Relaxed structures from a DFT study of an As dangling bond (backed by one Al, one Ga and one In) near the interface of Al2O3 on As-terminated In0.5Ga0.5As(001)

They can include metastable forms and reference structures, such as a clean host or a free molecule. Learned potentials proposed many of the starting structures, and made any amorphous part.

A reaction's end (Al58As56Ga24H5In24O81, charge +1), relaxed in r2SCAN:
248
Lattice="11.849 0 0 0 11.7451 0 -0.5169 -0.4714 31.2563" pbc="T T T"
As 0.917 0.737 0.221
As 4.128 4.711 0.212
As 7.942 2.075 0.253
As 8.107 7.743 0.259
As 10.636 4.838 0.407
H 5.237 5.734 0.412
As 0.659 6.503 0.504
As 3.457 9.355 0.64
As 9.589 9.703 0.644
In 11.792 2.756 1.561
In 5.782 8.722 1.554
Ga 2.636 11.471 1.603
In 5.708 2.941 1.688
Ga 8.511 0.006 1.75
Ga 2.611 5.715 1.907
Ga 8.992 5.943 1.862
In 11.679 8.613 1.887
As 4.09 1.307 3.014
As 10.073 1.389 3.111
As 7.373 4.419 3.113
As 4.172 7.194 3.182
As 7.238 10.175 3.211
As 1.403 4.114 3.298
As 1.382 10.136 3.305
As 10.12 7.291 3.518
Ga 8.675 2.833 4.57
In 5.64 11.667 4.636
Ga 2.833 2.725 4.673
In 5.699 5.72 4.687
Ga 2.794 8.64 4.67
In 11.574 11.622 4.664
In 11.704 5.645 4.77
Ga 8.633 8.756 4.764
As 1.406 1.297 6.126
As 7.306 1.366 6.076
As 4.109 10.155 6.14
As 4.152 4.207 6.163
As 10.005 4.232 6.155
As 1.44 7.185 6.163
As 7.266 7.231 6.161
As 10.019 10.188 6.2
Ga 8.652 -0.078 7.593
In 5.747 2.775 7.636
In 11.658 2.782 7.585
Ga 2.776 5.701 7.594
Ga 8.652 5.754 7.587
In 5.694 8.705 7.637
In 11.644 8.657 7.593
Ga 2.744 11.588 7.613
As 4.124 1.307 9.092
As 10.036 1.349 9.065
As 1.39 4.268 9.064
As 7.307 4.298 9.09
As 4.105 7.182 9.067
As 10.026 7.2 9.07
As 1.375 10.132 9.081
As 7.315 10.186 9.077
In 11.634 -0.118 10.525
Ga 2.757 2.802 10.515
Ga 8.7 2.839 10.511
In 11.601 5.699 10.527
Ga 2.718 8.619 10.51
Ga 8.672 8.702 10.521
In 5.746 -0.117 10.584
In 5.676 5.736 10.563
As 4.119 10.08 11.935
As 1.354 1.392 11.985
As 7.359 1.417 12.013
As 4.096 4.24 12.043
As 1.322 7.172 11.997
As 7.299 7.224 11.99
As 10.052 10.166 12.011
As 10.061 4.213 12.058
Ga 2.764 -0.137 13.288
Ga 8.778 -0.01 13.443
Ga 8.637 5.708 13.401
In 5.78 2.853 13.535
Ga 2.629 5.661 13.451
In 5.668 8.642 13.476
In -0.211 8.695 13.477
In -0.197 2.776 13.612
As 4.097 1.287 14.766
As 1.43 10.234 14.805
As 7.248 10.377 14.785
As 4.014 7.092 14.861
As 9.951 7.183 14.895
As 1.333 4.279 15.136
As 7.323 4.407 15.055
As 10.126 1.292 15.175
Ga 8.239 8.564 15.961
Ga 2.897 8.831 16.189
In 5.527 -0.138 16.407
Ga 2.763 2.58 16.389
Ga 8.687 2.901 16.474
In 5.466 5.675 16.523
In 11.492 5.804 16.534
In 0.011 -0.217 16.628
H 9.996 8.973 17.372
As 0.969 7.885 17.523
As 6.449 7.943 17.533
H 8.377 0.298 17.746
As 4.558 3.526 17.733
As 2.184 0.63 17.784
As 7.294 1.36 17.789
As 4.603 9.615 17.836
As 9.976 4.499 18.259
As 11.141 9.508 18.287
H 1.471 7.48 18.893
Al 3.019 3.962 19.436
O 9.637 -0.251 19.713
O 1.414 4.673 19.747
O 6.886 5.932 19.819
O 0.005 1.97 19.948
Al -0.154 3.757 19.866
Al 6.935 7.865 19.929
Al 8.64 5.726 19.978
Al 1.585 1.074 20.073
Al 7.462 1.768 20.225
O 6.953 9.645 20.159
O 4.56 0.361 20.313
O 8.789 7.512 20.378
Al 10.413 1.056 20.492
O 9.142 2.341 20.515
O 3.829 5.182 20.547
Al 8.357 10.686 20.513
O 2.763 2.497 20.601
O 6.081 2.81 20.713
Al 5.668 10.85 20.675
Al 4.491 1.963 20.794
Al 5.478 5.772 20.873
O 7.166 0.182 20.981
Al 2.138 5.857 21.036
O 5.464 7.544 21.082
O 1.157 -0.113 21.265
O 2.649 7.532 21.41
O 11.152 3.882 21.586
O 8.743 4.973 21.601
O 0.394 6.409 21.592
Al 9.871 8.257 21.655
O -0.288 8.91 21.861
O 9.147 9.881 21.87
Al 9.345 3.336 22.014
Al 4.15 8.338 22.023
O 4.76 10.051 22.031
O 10.514 0.755 22.269
O 6.242 5.15 22.396
Al 1.097 7.868 22.395
Al 0.676 10.421 22.377
O 4.4 2.676 22.507
Al 6.174 3.351 22.467
O 1.993 4.783 22.499
O 7.794 2.566 22.629
Al 0.188 5.01 22.628
Al 2.721 3.239 22.815
Al 7.928 5.912 22.928
O 9.296 7.176 22.976
O 1.96 9.412 23.033
Al 9.748 10.85 23.226
Al 11.416 1.853 23.347
O 1.246 2.436 23.324
Al 4.806 10.989 23.6
O 5.899 0.764 23.734
O 10.104 3.013 23.673
O 4.119 7.727 23.721
O 11.428 10.751 23.819
O 8.487 0.038 24.006
Al 7.484 1.494 24.01
O 3.546 0.525 24.129
O 1.247 7.308 24.09
O 7.104 7.084 24.216
O 6.12 3.165 24.309
O -0.397 5.181 24.315
O 8.316 4.864 24.386
O 6.153 10.03 24.382
Al 4.648 1.947 24.45
O 9.074 9.456 24.518
O 3.234 3.315 24.637
Al 8.825 7.732 24.616
Al 2.597 8.576 24.572
Al 5.412 7.195 24.79
Al 9.965 4.307 24.907
O 3.783 9.975 24.858
O -0.037 1.407 25.028
Al 7.736 10.467 24.972
Al 6.691 4.625 25.125
Al 1.518 2.392 25.236
O 5.135 5.49 25.275
Al 0.828 6.09 25.324
Al -0.125 -0.285 25.411
Al 3.031 -0.293 25.684
O 7.903 1.668 25.807
Al 3.621 4.629 25.829
O 2.487 5.906 25.942
O 9.585 6.973 25.948
O 1.367 10.741 25.935
Al 5.34 9.856 26.005
O 2.466 1.307 26.293
O 4.952 1.974 26.268
O 0.98 3.694 26.251
O 5.348 8.098 26.321
O 2.251 8.439 26.328
O 10.316 0.03 26.485
O 9.865 3.459 26.45
Al 9.536 1.666 26.604
O 7.132 10.263 26.606
Al 6.567 2.32 26.781
O 6.828 4.085 26.767
O 0.307 6.711 26.905
O 4.43 11.118 26.886
Al 10.595 7.548 27.244
O 11.155 9.248 27.263
Al 1.148 9.554 27.346
O 3.524 3.858 27.461
Al 2.154 6.981 27.484
Al 3.507 2.038 27.551
Al 1.108 3.661 27.991
Al 10.633 10.818 27.998
Al 5.218 7.619 28.055
Al 9.7 3.706 28.309
O 3.847 6.524 28.25
Al 7.704 10.015 28.273
O 9.388 1.929 28.374
O 6.909 2.015 28.444
Al 6.765 4.843 28.361
O 6.601 6.579 28.427
O 8.42 8.459 28.368
O 0.475 11.13 28.371
O 1.86 2.134 28.625
O 11.359 4.104 28.695
O 1.69 5.299 28.705
O 1.778 8.442 28.666
O 9.061 11.111 28.736
Al 4.76 11.216 28.656
O 8.474 4.911 28.767
O 10.35 6.756 28.835
O 4.709 9.157 28.787
O 4.463 1.337 28.909
Al 3.628 4.893 28.988
O 6.555 11.166 29.024
Al 8.45 6.856 29.1
Al 8.011 0.801 29.223
O 5.433 4.096 29.23
O 2.98 11.038 29.186
Al 1.556 0.459 29.354
Al -0.08 5.734 29.357
Al 3.063 9.274 29.589
Al 5.676 2.352 29.716
H 9.502 9.435 30.474

A reaction's end (Al58As56Ga24H5In24O81, charge +1), relaxed in r2SCAN:
248
Lattice="11.849 0 0 0 11.7451 0 -0.5169 -0.4714 31.2563" pbc="T T T"
As 0.91 0.728 0.23
As 4.134 4.721 0.23
As 7.947 2.064 0.253
As 8.113 7.749 0.266
As 10.654 4.857 0.426
H 5.247 5.741 0.415
As 0.677 6.521 0.528
As 3.457 9.349 0.641
As 9.598 9.708 0.649
In 11.803 2.762 1.568
In 5.787 8.732 1.561
Ga 2.641 11.47 1.605
In 5.723 2.945 1.698
Ga 8.521 0.01 1.761
Ga 2.626 5.728 1.93
Ga 9.003 5.955 1.875
In 11.687 8.63 1.903
As 4.1 1.31 3.014
As 10.083 1.398 3.12
As 7.388 4.428 3.118
As 4.188 7.207 3.199
As 7.249 10.182 3.22
As 1.417 4.119 3.309
As 1.397 10.146 3.318
As 10.133 7.3 3.528
In 5.653 -0.065 4.644
Ga 8.69 2.846 4.582
Ga 2.852 2.73 4.68
In 5.722 5.731 4.699
Ga 2.81 8.654 4.687
In 11.589 11.635 4.675
In 11.721 5.656 4.78
Ga 8.651 8.768 4.775
As 1.426 1.305 6.134
As 7.316 1.383 6.085
As 4.175 4.213 6.166
As 10.022 4.246 6.165
As 1.455 7.198 6.174
As 7.29 7.241 6.171
As 4.127 10.171 6.153
As 10.04 10.197 6.209
Ga 8.669 -0.064 7.591
In 11.679 2.793 7.589
Ga 2.802 5.711 7.592
Ga 8.679 5.771 7.604
In 5.722 8.721 7.642
In 11.668 8.674 7.617
Ga 2.76 11.601 7.63
In 5.764 2.79 7.66
As 4.13 1.326 9.114
As 10.063 1.349 9.059
As 1.414 4.281 9.059
As 7.34 4.311 9.106
As 4.135 7.19 9.058
As 10.046 7.223 9.094
As 1.406 10.143 9.109
As 7.336 10.209 9.079
In 11.645 -0.112 10.541
Ga 2.754 2.82 10.537
Ga 8.741 2.838 10.51
In 11.641 5.715 10.528
Ga 2.771 8.623 10.524
Ga 8.698 8.748 10.541
In 5.754 -0.111 10.59
In 5.713 5.768 10.564
As 1.338 1.414 12.016
As 7.38 1.424 12.002
As 10.11 4.216 12.045
As 4.119 4.273 12.035
As 1.37 7.181 11.999
As 7.308 7.278 11.993
As 4.171 10.068 11.966
As 10.079 10.192 12.053
Ga 2.751 -0.162 13.254
Ga 8.709 5.772 13.325
Ga 8.755 0.01 13.478
In 5.798 2.875 13.494
Ga 2.682 5.688 13.467
In -0.175 8.673 13.491
In 5.754 8.699 13.579
In -0.206 2.798 13.687
As 4.161 1.226 14.686
As 1.424 10.266 14.815
As 7.377 4.459 14.934
As 10.004 7.145 14.858
As 3.995 7.168 14.912
As 7.434 10.303 14.902
As 10.028 1.355 15.249
As 1.436 4.266 15.171
In 5.623 -0.154 16.338
Ga 2.831 2.455 16.311
Ga 8.836 8.79 16.292
Ga 2.861 8.899 16.288
In 5.69 5.856 16.39
Ga 8.579 3.007 16.519
In 11.544 5.795 16.493
In -0.098 -0.223 16.615
As 0.782 7.983 17.512
As 6.637 8.024 17.525
As 4.685 3.616 17.572
As 2.144 0.583 17.743
As 6.638 1.981 17.76
As 10.672 9.461 17.935
As 4.71 9.643 17.869
H 7.63 10.667 17.983
H 8.209 11.138 18.042
As 10 4.52 18.247
H 1.109 7.694 18.964
Al 3.112 3.863 19.45
O 9.591 -0.157 19.651
O 1.495 4.615 19.684
Al -0.117 3.752 19.833
O 6.907 5.88 19.812
O 0.004 1.966 19.915
Al 6.944 7.83 19.923
Al 1.577 1.041 20.035
Al 8.665 5.713 19.982
Al 7.374 1.824 20.156
O 6.962 9.59 20.23
O 4.467 0.283 20.401
O 8.792 7.488 20.388
Al 8.344 10.701 20.428
Al 10.374 1.115 20.454
O 2.802 2.426 20.518
O 9.068 2.378 20.474
O 3.867 5.13 20.512
Al 5.627 10.779 20.614
O 7.109 0.193 20.802
O 5.974 2.78 20.784
Al 5.506 5.73 20.865
Al 4.439 1.852 20.961
Al 2.164 5.815 20.99
O 5.472 7.493 21.076
O 1.147 -0.117 21.253
O 2.669 7.49 21.382
O 0.415 6.374 21.533
O 11.168 3.856 21.561
O 8.757 4.976 21.617
Al 9.853 8.271 21.642
O -0.285 8.882 21.817
O 9.172 9.926 21.801
Al 9.324 3.327 22.003
Al 4.166 8.292 22.014
O 4.766 9.998 22.031
O 10.483 0.808 22.235
Al 1.107 7.84 22.345
Al 0.672 10.396 22.34
O 6.24 5.134 22.41
Al 6.149 3.345 22.506
O 1.998 4.779 22.481
O 7.777 2.573 22.637
O 4.332 2.67 22.59
Al 0.183 5.005 22.604
Al 7.927 5.913 22.933
Al 2.707 3.29 22.967
O 9.292 7.187 22.971
O 1.956 9.388 22.999
Al 9.735 10.892 23.166
Al 11.403 1.868 23.338
O 1.236 2.45 23.377
Al 4.795 10.967 23.58
O 5.881 0.77 23.695
O 10.095 3.03 23.662
O 4.113 7.697 23.718
O 11.412 10.762 23.763
O 8.473 0.046 23.98
Al 7.466 1.495 24.009
O 3.539 0.505 24.142
O 1.245 7.291 24.05
O 7.098 7.09 24.21
O 6.106 3.154 24.335
O -0.395 5.177 24.3
O 8.304 4.867 24.398
O 6.149 10.046 24.382
Al 4.634 1.925 24.478
Al 2.589 8.561 24.548
O 9.07 9.465 24.481
Al 8.82 7.744 24.608
O 3.221 3.319 24.718
Al 5.41 7.186 24.791
O 3.774 9.953 24.847
Al 9.959 4.313 24.904
O -0.084 1.387 25.024
Al 7.741 10.471 24.961
Al 6.689 4.617 25.146
Al 1.468 2.358 25.292
O 5.133 5.486 25.298
Al 0.81 6.113 25.305
Al -0.158 -0.316 25.38
Al 3.017 -0.322 25.684
O 7.89 1.651 25.805
Al 3.623 4.638 25.882
O 2.455 5.882 25.944
O 9.576 6.976 25.937
O 1.34 10.721 25.908
Al 5.341 9.848 25.998
O 2.45 1.274 26.312
O 4.944 1.946 26.286
O 0.932 3.651 26.298
O 5.344 8.091 26.321
O 2.228 8.419 26.305
O 9.848 3.453 26.443
O 10.292 0.001 26.47
Al 9.533 1.652 26.589
O 7.14 10.25 26.596
Al 6.56 2.302 26.792
O 6.817 4.067 26.784
O 0.286 6.711 26.888
O 4.418 11.092 26.886
Al 10.574 7.538 27.249
O 11.142 9.236 27.259
Al 1.132 9.538 27.33
O 3.514 3.842 27.492
Al 2.127 6.965 27.482
Al 3.491 2.019 27.57
Al 1.085 3.643 28.028
Al 10.626 10.807 27.991
Al 5.204 7.603 28.054
O 3.831 6.503 28.237
Al 9.686 3.69 28.301
Al 7.705 9.995 28.265
O 9.383 1.911 28.359
Al 6.754 4.83 28.378
O 6.586 6.566 28.438
O 8.423 8.438 28.356
O 0.468 11.119 28.36
O 6.904 1.996 28.452
O 1.854 2.118 28.646
O 11.336 4.083 28.724
O 1.665 5.289 28.721
O 1.769 8.432 28.652
O 9.058 11.093 28.737
Al 4.752 11.194 28.658
O 8.465 4.896 28.775
O 10.343 6.739 28.841
O 4.696 9.138 28.79
O 4.458 1.315 28.919
Al 3.612 4.884 29.011
O 6.551 11.141 29.016
Al 8.443 6.844 29.111
Al 8.007 0.781 29.223
O 5.427 4.077 29.245
O 2.97 11.022 29.185
Al 1.545 0.438 29.36
Al -0.106 5.712 29.396
Al 3.049 9.26 29.588
Al 5.672 2.332 29.725
H 9.514 9.437 30.479

A reaction's end (Al58As56Ga24H5In24O81, charge +1), relaxed in HSE06:
248
Lattice="11.849 0 0 0 11.7451 0 -0.5169 -0.4714 31.2563" pbc="T T T"
As 0.917 0.727 0.225
As 4.152 4.718 0.211
As 7.959 2.075 0.253
As 8.117 7.746 0.273
As 10.652 4.832 0.401
H 5.255 5.746 0.408
As 0.661 6.498 0.502
As 3.455 9.334 0.642
As 9.596 9.693 0.652
In 5.788 8.728 1.55
In 11.805 2.754 1.558
Ga 2.65 11.466 1.597
Ga 8.524 0.003 1.75
In 5.716 2.936 1.682
Ga 2.623 5.72 1.897
Ga 9.005 5.933 1.859
In 11.691 8.609 1.881
As 4.107 1.303 3.008
As 10.09 1.387 3.107
As 7.382 4.409 3.106
As 4.19 7.195 3.174
As 7.247 10.174 3.204
As 1.411 4.118 3.288
As 1.392 10.131 3.296
As 10.14 7.284 3.509
Ga 8.69 2.83 4.57
In 5.655 11.664 4.632
Ga 2.845 2.726 4.664
In 5.715 5.718 4.678
Ga 2.807 8.638 4.666
In 11.59 11.618 4.657
In 11.719 5.644 4.766
Ga 8.649 8.752 4.756
As 1.417 1.295 6.117
As 7.314 1.363 6.074
As 4.132 10.152 6.135
As 4.169 4.208 6.153
As 10.026 4.231 6.152
As 1.448 7.184 6.161
As 7.281 7.227 6.152
As 10.04 10.183 6.192
Ga 8.667 -0.085 7.586
In 5.757 2.776 7.63
In 11.674 2.777 7.581
Ga 2.794 5.702 7.59
Ga 8.671 5.754 7.586
In 5.718 8.7 7.63
In 11.661 8.658 7.596
Ga 2.763 11.591 7.604
As 4.145 1.306 9.092
As 10.057 1.338 9.056
As 1.405 4.263 9.058
As 7.315 4.297 9.083
As 4.136 7.179 9.062
As 10.042 7.205 9.073
As 1.401 10.133 9.075
As 7.331 10.18 9.076
In 11.653 -0.13 10.514
Ga 2.773 2.801 10.517
Ga 8.712 2.829 10.494
In 11.623 5.701 10.515
Ga 2.765 8.636 10.506
Ga 8.687 8.705 10.538
In 5.763 -0.125 10.579
In 5.697 5.734 10.566
As 1.353 1.389 11.98
As 7.37 1.41 12.011
As 10.06 4.223 12.024
As 1.361 7.181 11.961
As 7.289 7.233 12.007
As 4.164 10.086 11.965
As 10.095 10.159 12.021
As 4.132 4.223 12.051
Ga 2.776 -0.127 13.285
Ga 8.812 0.006 13.434
Ga 2.667 5.686 13.416
Ga 8.646 5.71 13.394
In -0.183 8.639 13.477
In 5.679 8.634 13.544
In -0.216 2.793 13.572
In 5.814 2.839 13.558
As 4.106 1.288 14.773
As 1.469 10.2 14.784
As 7.511 10.167 14.775
As 4.015 7.086 14.903
As 9.976 7.143 14.859
As 1.29 4.346 15.054
As 7.337 4.398 15.061
As 10.129 1.325 15.169
H 6.747 11.053 15.729
Ga 2.748 2.752 16.238
Ga 2.845 8.775 16.252
Ga 8.854 8.778 16.321
Ga 8.627 2.85 16.506
In 5.569 5.753 16.54
In 11.458 5.785 16.509
In -0.04 11.452 16.519
In 4.703 0.149 17.06
As 0.741 7.953 17.494
As 6.631 8.001 17.492
H 8.083 0.133 17.703
As 2.083 0.822 17.725
As 4.525 3.598 17.681
As 7.131 1.315 17.797
As 4.624 9.418 17.919
As 10.693 9.495 17.93
As 9.96 4.471 18.26
H 1.088 7.684 18.943
Al 3.02 3.955 19.438
O 9.593 -0.201 19.714
O 1.417 4.66 19.762
O 6.877 5.923 19.825
O 0.001 1.964 19.944
Al -0.159 3.756 19.876
Al 6.922 7.861 19.914
Al 8.63 5.721 19.987
Al 1.58 1.08 20.085
Al 7.459 1.744 20.212
O 6.949 9.638 20.186
O 4.565 0.339 20.278
O 8.784 7.499 20.392
Al 10.396 1.074 20.498
O 9.125 2.354 20.525
Al 8.351 10.689 20.51
O 2.78 2.47 20.573
O 3.833 5.164 20.557
O 6.072 2.78 20.726
Al 5.671 10.835 20.697
Al 4.492 1.932 20.814
Al 5.477 5.767 20.883
O 7.152 0.172 21.002
Al 2.144 5.84 21.05
O 5.461 7.535 21.094
O 1.163 -0.132 21.246
O 2.647 7.519 21.411
O 11.158 3.866 21.6
O 8.744 4.971 21.611
O 0.404 6.387 21.603
Al 9.851 8.252 21.662
O -0.295 8.89 21.838
O 9.157 9.888 21.861
Al 9.337 3.334 22.027
Al 4.144 8.331 22.023
O 4.747 10.053 22.045
O 10.524 0.765 22.269
O 6.24 5.134 22.401
Al 1.094 7.857 22.387
Al 0.659 10.408 22.356
O 4.389 2.656 22.515
Al 6.172 3.336 22.473
O 2.002 4.776 22.515
O 7.792 2.565 22.649
Al 0.197 4.994 22.642
Al 2.733 3.246 22.859
Al 7.923 5.902 22.934
O 9.275 7.177 22.983
O 1.945 9.405 23.021
Al 9.736 10.842 23.231
Al 11.421 1.862 23.343
O 1.254 2.44 23.333
Al 4.798 10.981 23.617
O 10.106 3.014 23.68
O 4.11 7.728 23.724
O 5.897 0.757 23.75
O 11.418 10.738 23.807
O 8.48 0.032 24.014
Al 7.48 1.489 24.02
O 3.549 0.518 24.144
O 1.241 7.31 24.086
O 7.091 7.062 24.231
O 6.111 3.16 24.316
O -0.394 5.176 24.327
O 8.315 4.861 24.394
O 6.14 10.023 24.394
Al 4.65 1.936 24.47
O 9.052 9.45 24.508
Al 8.809 7.727 24.621
Al 2.584 8.576 24.566
O 3.24 3.307 24.655
Al 5.397 7.188 24.794
Al 9.964 4.301 24.912
O 3.772 9.968 24.864
O -0.025 1.391 25.01
Al 7.723 10.463 24.973
Al 6.68 4.63 25.12
Al 1.519 2.373 25.247
O 5.117 5.484 25.276
Al 0.817 6.112 25.328
Al -0.127 -0.294 25.4
Al 3.029 -0.302 25.694
O 7.9 1.666 25.812
Al 3.607 4.626 25.844
O 2.469 5.897 25.947
O 1.361 10.735 25.934
O 9.585 6.99 25.95
Al 5.334 9.844 26.014
O 2.47 1.294 26.303
O 4.952 1.971 26.28
O 0.985 3.665 26.265
O 5.338 8.087 26.326
O 2.231 8.431 26.318
O 10.328 0.042 26.486
O 9.862 3.454 26.455
Al 9.528 1.667 26.612
O 7.127 10.247 26.606
Al 6.565 2.33 26.781
O 6.82 4.092 26.763
O 0.298 6.716 26.913
O 4.428 11.107 26.889
Al 10.585 7.554 27.254
O 11.151 9.252 27.269
Al 1.141 9.548 27.345
O 3.518 3.853 27.471
Al 2.147 6.98 27.484
Al 3.505 2.033 27.56
Al 1.114 3.652 27.999
Al 10.64 10.825 27.996
Al 5.212 7.611 28.06
Al 9.698 3.704 28.317
O 3.839 6.518 28.25
Al 7.707 10.01 28.271
O 9.385 1.929 28.377
O 6.911 2.015 28.44
Al 6.763 4.844 28.362
O 6.594 6.578 28.439
O 8.421 8.456 28.377
O 0.481 11.122 28.374
O 1.867 2.126 28.634
O 11.36 4.097 28.692
O 1.686 5.29 28.711
O 1.787 8.445 28.658
O 9.062 11.111 28.724
Al 4.764 11.213 28.656
O 8.47 4.909 28.765
O 10.346 6.75 28.837
O 4.712 9.151 28.788
O 4.468 1.331 28.912
Al 3.622 4.889 28.991
O 6.56 11.161 29.02
Al 8.447 6.855 29.11
Al 8.008 0.797 29.218
O 5.435 4.09 29.227
O 2.991 11.035 29.196
Al 1.563 0.45 29.36
Al -0.085 5.726 29.354
Al 3.068 9.272 29.59
Al 5.682 2.35 29.711
H 9.494 9.433 30.478
